Relaxed point defects in YRu2P2 (I4/mmm)

Each is one defect in a periodic cell, named by the atoms that it adds and removes. Nearby atoms may have rearranged, and its site needn't be the most stable one. Unless it was free, the lattice is the bulk crystal's, which may come from another functional.

One interstitial H atom (HP4Ru4Y2), relaxed in r2SCAN with the lattice free:
11
Lattice="2.021 -2.0399 -4.8284 -2.021 2.0399 -4.8284 4.0344 4.0724 0" pbc="T T T"
P 2.027 1.832 -8.446
Ru -0.002 1.948 -7.326
P 4.001 3.992 -6.095
Y 1.929 2.008 -4.896
Y 2.102 5.959 -4.896
H 4.036 1.944 -4.254
P -0.01 0.023 -3.618
Ru 4.036 1.944 -2.577
Ru -0.002 1.948 -2.36
Ru 2.015 3.984 -2.434
P 2.051 1.936 -1.267
